Relaxed structures: Pnma Co2Si(101) on R-3m Ge4As2Te7(0001)

2 cells of Co2Si(101) on 4 of Ge4As2Te7(0001), with [010] along [10-10]; the film is strained by −2.0% and −2.2% in the plane and +1.9% along its normal. The learned potential PET-MAD placed the film on the substrate, for up to three pairs of terminations. DFT then relaxed up to 6 Å on each side of the interface, with the rest of the substrate held and the rest of the film rigid, and the same atoms of each slab alone.

The interface (8 As, 48 Co, 16 Ge, 24 Si and 28 Te atoms), relaxed in r2SCAN+rVV10:
124
Lattice="0 7.1746 0 -8.2846 0 0 0 0 48" pbc="T T F"
Te -8.283 0.001 7.174
Te -4.141 0.001 7.174
Te -6.212 3.588 7.174
Te -2.07 3.588 7.174
As -4.141 2.392 8.71
As 0.001 2.392 8.71
As -6.213 5.979 8.71
As -2.07 5.979 8.71
Te -6.209 1.198 10.546
Te -2.067 1.198 10.546
Te -8.28 4.785 10.546
Te -4.138 4.785 10.546
Ge -4.142 0 12.211
Ge 0 0 12.211
Ge -6.213 3.587 12.211
Ge -2.071 3.587 12.211
Te -4.142 2.392 14.006
Te 0 2.392 14.006
Te -6.213 5.979 14.006
Te -2.071 5.979 14.006
Ge -6.213 1.196 15.719
Ge -2.071 1.196 15.719
Ge -4.142 4.783 15.719
Ge 0 4.783 15.719
Te -4.142 0 17.48
Te 0 0 17.48
Te -6.213 3.587 17.48
Te -2.071 3.587 17.48
Ge -4.142 2.392 19.24
Ge 0 2.392 19.24
Ge -6.213 5.979 19.24
Ge -2.071 5.979 19.24
Te -6.213 1.196 20.953
Te -2.071 1.196 20.953
Te -4.142 4.783 20.953
Te 0 4.783 20.953
Ge -4.142 0 22.749
Ge 0 0 22.749
Ge -6.213 3.587 22.749
Ge -2.071 3.587 22.749
Te -4.119 2.345 24.35
Te -8.283 2.46 24.43
Te -6.247 5.979 24.383
Te -2.064 5.965 24.446
As -8.262 4.837 25.658
As -2.466 1.257 26.447
As -6.355 1.385 27.249
As -5.62 3.764 27.521
Te -4.329 6.891 27.535
Te -3.042 3.526 27.883
Te -0.669 6.817 28.51
Te -0.169 3.172 28.773
Si -6.219 1.335 29.672
Si -6.176 5.015 29.748
Co -4.615 3.241 29.826
Co -4.618 6.768 29.971
Co -0.193 1.307 30.329
Co -2.09 3.201 30.307
Co -0.15 5.064 30.271
Si -3.348 1.401 30.548
Co -2.064 6.788 30.467
Si -3.345 5.006 30.598
Co -6.842 3.174 30.913
Co -6.824 6.783 31.007
Co -5.263 1.406 31.76
Co -5.259 4.98 31.814
Si -0.55 3.184 32.003
Si -0.532 6.77 32.097
Co -3.612 3.191 32.231
Co -1.846 1.399 32.291
Co -1.827 4.972 32.291
Co -3.62 6.781 32.291
Co -7.57 1.399 32.636
Co -7.566 4.965 32.62
Si -5.872 3.18 32.986
Si -5.858 6.787 33.009
Si -3.649 1.404 33.689
Si -3.632 4.975 33.692
Co -1.966 3.184 34.03
Co -1.958 6.774 34.043
Co -5.896 1.401 34.402
Co -7.674 3.184 34.398
Co -5.898 4.975 34.4
Co -7.672 6.772 34.394
Si -0.696 1.394 34.558
Si -0.694 4.977 34.553
Co -4.26 3.189 34.912
Co -4.264 6.775 34.906
Co -2.641 1.394 35.776
Co -2.641 4.981 35.776
Si -6.204 3.187 36.139
Si -6.204 6.774 36.139
Co -7.501 1.393 36.294
Co -0.991 3.186 36.302
Co -7.501 4.98 36.294
Co -0.991 6.774 36.302
Co -4.93 1.392 36.64
Co -4.93 4.98 36.64
Si -3.242 3.187 36.971
Si -3.242 6.775 36.971
Si -1.021 1.392 37.69
Si -1.021 4.98 37.69
Co -7.61 3.186 38.069
Co -7.61 6.774 38.069
Co -3.291 1.394 38.416
Co -5.011 3.186 38.416
Co -3.291 4.981 38.416
Co -5.011 6.773 38.416
Si -6.335 1.392 38.559
Si -6.335 4.98 38.559
Co -1.681 3.187 38.872
Co -1.681 6.774 38.872
Co -0.001 1.393 39.724
Co -0.001 4.981 39.724
Co -4.873 1.395 40.25
Co -6.627 3.185 40.224
Co -4.873 4.982 40.25
Co -6.627 6.772 40.224
Si -3.58 3.188 40.263
Si -3.58 6.775 40.263
Co -2.217 1.393 40.583
Co -2.217 4.981 40.583
Si -0.606 3.187 40.88
Si -0.606 6.775 40.88

The strained slab of Pnma Co2Si(101) alone (48 Co and 24 Si atoms), relaxed in r2SCAN+rVV10:
72
Lattice="0 7.1746 0 -8.2846 0 0 0 0 25.6" pbc="T T F"
Si -6.264 1.39 7.247
Si -6.264 4.977 7.247
Co -4.623 3.183 7.546
Co -4.623 6.771 7.546
Si -3.24 1.39 7.798
Si -3.24 4.977 7.798
Co -0.256 1.39 7.891
Co -1.947 3.183 7.877
Co -0.256 4.977 7.891
Co -1.947 6.771 7.877
Co -6.835 3.183 8.411
Co -6.835 6.771 8.411
Co -5.183 1.39 9.265
Co -5.183 4.977 9.265
Si -0.515 3.183 9.561
Si -0.515 6.771 9.561
Co -1.835 1.39 9.743
Co -3.571 3.183 9.706
Co -1.835 4.977 9.743
Co -3.571 6.771 9.706
Co -7.522 1.389 10.065
Co -7.522 4.977 10.065
Si -5.837 3.183 10.445
Si -5.837 6.771 10.445
Si -3.626 1.39 11.148
Si -3.626 4.977 11.148
Co -1.951 3.183 11.492
Co -1.951 6.771 11.492
Co -7.65 3.183 11.847
Co -7.65 6.771 11.847
Co -5.868 1.39 11.85
Co -5.868 4.977 11.85
Si -0.671 1.389 12.002
Si -0.671 4.977 12.002
Co -4.237 3.183 12.371
Co -4.237 6.771 12.371
Co -2.613 1.39 13.229
Co -2.613 4.978 13.229
Si -6.176 3.183 13.592
Si -6.176 6.77 13.592
Co -7.473 1.389 13.746
Co -7.473 4.977 13.746
Co -0.963 3.183 13.755
Co -0.963 6.77 13.755
Co -4.902 1.389 14.093
Co -4.902 4.976 14.093
Si -3.214 3.184 14.424
Si -3.214 6.771 14.424
Si -0.993 1.389 15.143
Si -0.993 4.976 15.143
Co -7.581 3.183 15.522
Co -7.581 6.77 15.522
Co -3.263 1.39 15.869
Co -4.982 3.183 15.868
Co -3.263 4.978 15.869
Co -4.982 6.77 15.868
Si -6.307 1.389 16.012
Si -6.307 4.976 16.012
Co -1.652 3.183 16.325
Co -1.652 6.771 16.325
Co -8.258 1.39 17.176
Co -8.258 4.977 17.176
Co -4.845 1.391 17.703
Co -6.598 3.182 17.677
Si -3.552 3.184 17.716
Co -4.845 4.979 17.703
Co -6.598 6.769 17.677
Si -3.552 6.772 17.716
Co -2.189 1.39 18.036
Co -2.189 4.977 18.036
Si -0.578 3.184 18.333
Si -0.578 6.771 18.333

The interface (8 As, 48 Co, 16 Ge, 24 Si and 28 Te atoms), relaxed in r2SCAN+rVV10:
124
Lattice="0 7.1746 0 -8.2846 0 0 0 0 48" pbc="T T F"
Te -8.283 0.001 7.264
Te -4.141 0.001 7.264
Te -6.212 3.588 7.264
Te -2.07 3.588 7.264
As -4.141 2.392 8.801
As 0.001 2.392 8.801
As -6.213 5.979 8.801
As -2.07 5.979 8.801
Te -6.209 1.198 10.636
Te -2.067 1.198 10.636
Te -8.28 4.785 10.636
Te -4.138 4.785 10.636
Ge -4.142 0 12.301
Ge 0 0 12.301
Ge -6.213 3.587 12.301
Ge -2.071 3.587 12.301
Te -4.142 2.392 14.097
Te 0 2.392 14.097
Te -6.213 5.979 14.097
Te -2.071 5.979 14.097
Ge -6.213 1.196 15.81
Ge -2.071 1.196 15.81
Ge -4.142 4.783 15.81
Ge 0 4.783 15.81
Te -4.142 0 17.57
Te 0 0 17.57
Te -6.213 3.587 17.57
Te -2.071 3.587 17.57
Ge -4.142 2.392 19.331
Ge 0 2.392 19.331
Ge -6.213 5.979 19.331
Ge -2.071 5.979 19.331
Te -6.213 1.196 21.043
Te -2.071 1.196 21.043
Te -4.142 4.783 21.043
Te 0 4.783 21.043
Ge -4.142 0 22.839
Ge 0 0 22.839
Ge -6.213 3.587 22.839
Ge -2.071 3.587 22.839
Te -4.193 2.356 24.474
Te -0.018 2.389 24.469
Te -2.039 5.953 24.488
Te -6.184 5.959 24.575
As -2.062 1.31 26.322
As -4.19 4.889 26.265
As -6.144 1.382 26.365
As -0.07 4.898 26.36
Te -4.115 0.025 27.697
Te -0.177 0.02 27.817
Te -5.973 3.62 28.061
Te -2.013 3.543 28.374
Co -4.08 3.509 29.751
Co -3.911 7.108 30.023
Co -0.643 7.116 30.232
Co -2.416 5.228 30.343
Si -7.634 1.708 30.368
Co -2.429 1.817 30.367
Co -0.629 3.511 30.448
Si -7.667 5.332 30.366
Co -6.366 3.526 30.568
Co -6.33 7.096 30.711
Si -4.729 1.75 30.964
Si -4.706 5.283 30.97
Si -2.391 7.104 31.734
Si -2.472 3.529 31.807
Co -0.79 1.688 32.149
Co -0.797 5.346 32.151
Co -4.702 3.52 32.436
Co -4.683 7.104 32.449
Co -6.467 1.741 32.454
Co -6.467 5.293 32.453
Si -7.791 3.518 32.612
Si -7.762 7.104 32.63
Co -3.075 1.714 32.988
Co -3.074 5.328 33.007
Co -1.438 3.519 33.844
Co -1.441 7.104 33.838
Si -5.003 1.726 34.203
Si -5.006 5.311 34.206
Co -8.084 1.721 34.378
Co -6.314 3.518 34.363
Co -8.083 5.314 34.377
Co -6.3 7.105 34.366
Co -3.74 3.518 34.705
Co -3.737 7.109 34.718
Si -2.058 1.726 35.044
Si -2.054 5.312 35.05
Si -8.097 3.517 35.804
Si -8.097 7.104 35.804
Co -6.407 1.723 36.142
Co -6.407 5.311 36.142
Co -3.833 1.726 36.509
Co -2.074 3.519 36.456
Co -3.833 5.313 36.509
Co -2.074 7.107 36.456
Si -5.128 3.518 36.637
Si -5.128 7.106 36.637
Co -0.44 1.723 36.968
Co -0.44 5.311 36.968
Co -7.051 3.519 37.832
Co -7.051 7.107 37.832
Si -2.349 1.726 38.249
Si -2.349 5.313 38.249
Co -5.435 1.724 38.426
Co -3.65 3.519 38.38
Co -5.435 5.312 38.426
Co -3.65 7.107 38.38
Co -1.065 3.519 38.678
Co -1.065 7.107 38.678
Si -7.725 1.726 38.988
Si -7.725 5.313 38.988
Si -5.274 3.518 39.97
Si -5.274 7.106 39.97
Co -3.764 1.725 40.18
Co -3.764 5.312 40.18
Co -1.173 1.726 40.449
Co -7.68 3.521 40.382
Co -1.173 5.313 40.449
Co -7.68 7.108 40.382
Si -2.461 3.519 40.584
Si -2.461 7.106 40.584
Co -6.314 1.725 40.789
Co -6.314 5.312 40.789

The strained slab of Pnma Co2Si(101) alone (48 Co and 24 Si atoms), relaxed in r2SCAN+rVV10:
72
Lattice="0 7.1746 0 -8.2846 0 0 0 0 24" pbc="T T F"
Co -3.78 3.517 6.624
Co -3.78 7.106 6.623
Si -7.658 1.724 6.703
Si -7.688 5.312 6.703
Co -0.697 3.509 6.982
Co -0.697 7.114 6.982
Co -2.497 1.724 7.063
Co -2.487 5.312 7.05
Co -6.43 3.525 7.241
Co -6.429 7.099 7.241
Si -4.983 1.724 7.266
Si -4.96 5.312 7.295
Si -2.412 3.519 8.444
Si -2.412 7.104 8.444
Co -0.779 1.724 8.709
Co -0.781 5.311 8.707
Co -6.457 1.724 9.031
Co -4.702 3.513 8.962
Co -6.455 5.311 9.038
Co -4.703 7.11 8.962
Si -7.773 3.519 9.172
Si -7.773 7.104 9.172
Co -3.057 1.724 9.61
Co -3.063 5.312 9.606
Co -1.403 3.519 10.449
Co -1.403 7.104 10.449
Si -5 1.724 10.752
Si -5.001 5.312 10.757
Co -8.057 1.724 10.947
Co -6.293 3.516 10.926
Co -8.057 5.311 10.947
Co -6.293 7.107 10.926
Co -3.731 3.518 11.283
Co -3.731 7.106 11.283
Si -2.036 1.725 11.634
Si -2.04 5.312 11.633
Si -8.079 3.516 12.377
Si -8.079 7.104 12.377
Co -6.39 1.723 12.715
Co -6.39 5.31 12.715
Co -2.056 3.519 13.028
Co -2.056 7.106 13.028
Co -3.816 1.725 13.081
Co -3.816 5.313 13.081
Si -5.111 3.518 13.209
Si -5.111 7.105 13.209
Co -0.422 1.723 13.54
Co -0.422 5.31 13.54
Co -7.033 3.519 14.404
Co -7.033 7.106 14.404
Si -2.331 1.725 14.821
Si -2.331 5.313 14.821
Co -5.417 1.724 14.999
Co -3.632 3.519 14.952
Co -5.417 5.312 14.999
Co -3.632 7.106 14.952
Co -1.047 3.519 15.251
Co -1.047 7.106 15.251
Si -7.707 1.726 15.56
Si -7.707 5.313 15.56
Si -5.256 3.518 16.542
Si -5.256 7.106 16.542
Co -3.746 1.724 16.753
Co -3.746 5.312 16.753
Co -1.155 1.726 17.022
Co -7.662 3.521 16.955
Co -1.155 5.313 17.022
Co -7.662 7.108 16.955
Si -2.443 3.519 17.156
Si -2.443 7.106 17.156
Co -6.296 1.724 17.361
Co -6.296 5.312 17.361

The interface (8 As, 48 Co, 16 Ge, 24 Si and 28 Te atoms), relaxed in r2SCAN+rVV10:
124
Lattice="0 7.1746 0 -8.2846 0 0 0 0 48" pbc="T T F"
Te -8.283 0.001 6.985
Te -4.141 0.001 6.985
Te -6.212 3.588 6.985
Te -2.07 3.588 6.985
As -4.141 2.392 8.522
As 0.001 2.392 8.522
As -6.213 5.979 8.522
As -2.07 5.979 8.522
Te -6.209 1.198 10.358
Te -2.067 1.198 10.358
Te -8.28 4.785 10.358
Te -4.138 4.785 10.358
Ge -4.142 0 12.022
Ge 0 0 12.022
Ge -6.213 3.587 12.022
Ge -2.071 3.587 12.022
Te -4.142 2.392 13.818
Te 0 2.392 13.818
Te -6.213 5.979 13.818
Te -2.071 5.979 13.818
Ge -6.213 1.196 15.531
Ge -2.071 1.196 15.531
Ge -4.142 4.783 15.531
Ge 0 4.783 15.531
Te -4.142 0 17.291
Te 0 0 17.291
Te -6.213 3.587 17.291
Te -2.071 3.587 17.291
Ge -4.142 2.392 19.052
Ge 0 2.392 19.052
Ge -6.213 5.979 19.052
Ge -2.071 5.979 19.052
Te -6.213 1.196 20.765
Te -2.071 1.196 20.765
Te -4.142 4.783 20.765
Te 0 4.783 20.765
Ge -4.142 0 22.56
Ge 0 0 22.56
Ge -6.213 3.587 22.56
Ge -2.071 3.587 22.56
Te -8.251 2.385 24.187
Te -6.27 5.951 24.215
Te -2.13 5.982 24.187
Te -4.06 2.362 24.261
As -8.158 4.905 25.931
As -6.316 1.207 26.008
As -2.11 1.273 26.12
As -3.896 4.81 26.096
Te -6.267 3.608 27.336
Te -4.011 7.165 27.528
Te -8.277 7.171 27.85
Te -1.951 3.446 28.263
Co -0.337 1.805 29.713
Co -6.619 3.552 29.713
Co -0.35 5.287 29.678
Si -5.396 1.754 29.83
Si -5.384 5.343 29.82
Co -6.739 7.135 29.794
Co -4.056 7.139 30.001
Co -3.963 3.54 30.068
Si -2.455 5.373 30.431
Si -2.445 1.72 30.464
Si -0.195 3.55 31.143
Si -0.27 7.132 31.136
Co -6.891 5.318 31.543
Co -6.888 1.777 31.554
Co -4.267 1.741 31.88
Co -2.486 3.552 31.926
Co -4.265 5.354 31.871
Co -2.499 7.132 31.894
Si -5.562 3.548 31.983
Si -5.594 7.135 31.988
Co -0.879 1.764 32.386
Co -0.879 5.333 32.377
Co -7.529 7.137 33.227
Co -7.519 3.549 33.254
Si -2.805 1.755 33.63
Si -2.804 5.343 33.627
Co -5.893 1.754 33.774
Co -4.127 3.549 33.773
Co -5.894 5.345 33.768
Co -4.131 7.135 33.77
Co -1.523 3.551 34.129
Co -1.528 7.137 34.115
Si -8.134 1.752 34.455
Si -8.136 5.349 34.452
Si -5.912 3.55 35.206
Si -5.912 7.137 35.206
Co -4.229 1.751 35.541
Co -4.229 5.338 35.541
Co -1.643 1.756 35.891
Co -8.163 3.551 35.875
Co -1.643 5.344 35.891
Co -8.163 7.139 35.875
Si -2.949 3.548 36.031
Si -2.949 7.135 36.031
Co -6.522 1.756 36.415
Co -6.522 5.343 36.415
Co -4.894 3.55 37.242
Co -4.894 7.138 37.242
Si -0.165 1.757 37.654
Si -0.165 5.344 37.654
Co -3.228 1.755 37.751
Co -1.458 3.55 37.788
Co -3.228 5.343 37.751
Co -1.458 7.137 37.788
Co -7.176 3.551 38.136
Co -7.176 7.138 38.136
Si -5.503 1.757 38.48
Si -5.503 5.345 38.48
Si -3.337 3.55 39.097
Si -3.337 7.137 39.097
Co -1.626 1.757 39.589
Co -1.626 5.344 39.589
Co -7.311 1.757 39.855
Co -5.524 3.552 39.879
Co -7.311 5.344 39.855
Co -5.524 7.139 39.879
Si -0.335 3.551 40.076
Si -0.335 7.138 40.076
Co -3.946 1.757 40.283
Co -3.946 5.344 40.283
Co -2.394 3.552 41.061
Co -2.394 7.139 41.061

The strained slab of Pnma Co2Si(101) alone (48 Co and 24 Si atoms), relaxed in r2SCAN+rVV10:
72
Lattice="0 7.1746 0 -8.2846 0 0 0 0 25.6" pbc="T T F"
Si -5.393 1.767 7.072
Si -5.393 5.354 7.072
Co -0.2 1.767 7.224
Co -6.681 3.561 7.235
Co -0.2 5.355 7.224
Co -6.681 7.148 7.235
Co -4.054 3.561 7.489
Co -4.054 7.148 7.489
Si -2.399 1.767 7.814
Si -2.399 5.354 7.814
Si -0.252 3.561 8.566
Si -0.252 7.148 8.566
Co -6.848 1.767 8.951
Co -6.848 5.354 8.951
Co -4.227 1.767 9.258
Co -2.482 3.561 9.295
Co -4.227 5.354 9.258
Co -2.482 7.148 9.295
Si -5.55 3.561 9.386
Si -5.55 7.148 9.386
Co -0.866 1.767 9.806
Co -0.866 5.354 9.806
Co -7.496 3.561 10.637
Co -7.496 7.149 10.637
Si -2.789 1.767 11.024
Si -2.789 5.354 11.024
Co -5.863 1.767 11.171
Co -4.106 3.56 11.172
Co -5.863 5.355 11.171
Co -4.106 7.147 11.172
Co -1.508 3.561 11.527
Co -1.508 7.148 11.527
Si -8.107 1.768 11.859
Si -8.107 5.356 11.859
Si -5.884 3.562 12.609
Si -5.884 7.149 12.609
Co -4.202 1.763 12.944
Co -4.202 5.35 12.944
Co -1.615 1.768 13.294
Co -8.136 3.563 13.278
Co -1.615 5.355 13.294
Co -8.136 7.15 13.278
Si -2.921 3.559 13.433
Si -2.921 7.147 13.433
Co -6.494 1.767 13.818
Co -6.494 5.355 13.818
Co -4.866 3.562 14.645
Co -4.866 7.149 14.645
Si -0.137 1.768 15.057
Si -0.137 5.356 15.057
Co -3.201 1.767 15.153
Co -1.431 3.562 15.191
Co -3.201 5.354 15.153
Co -1.431 7.149 15.191
Co -7.148 3.562 15.539
Co -7.148 7.15 15.539
Si -5.475 1.769 15.883
Si -5.475 5.356 15.883
Si -3.309 3.561 16.5
Si -3.309 7.149 16.5
Co -1.599 1.769 16.992
Co -1.599 5.356 16.992
Co -7.283 1.768 17.258
Co -5.496 3.563 17.282
Co -7.283 5.356 17.258
Co -5.496 7.151 17.282
Si -0.307 3.562 17.479
Si -0.307 7.15 17.479
Co -3.918 1.768 17.686
Co -3.918 5.356 17.686
Co -2.367 3.563 18.464
Co -2.367 7.151 18.464
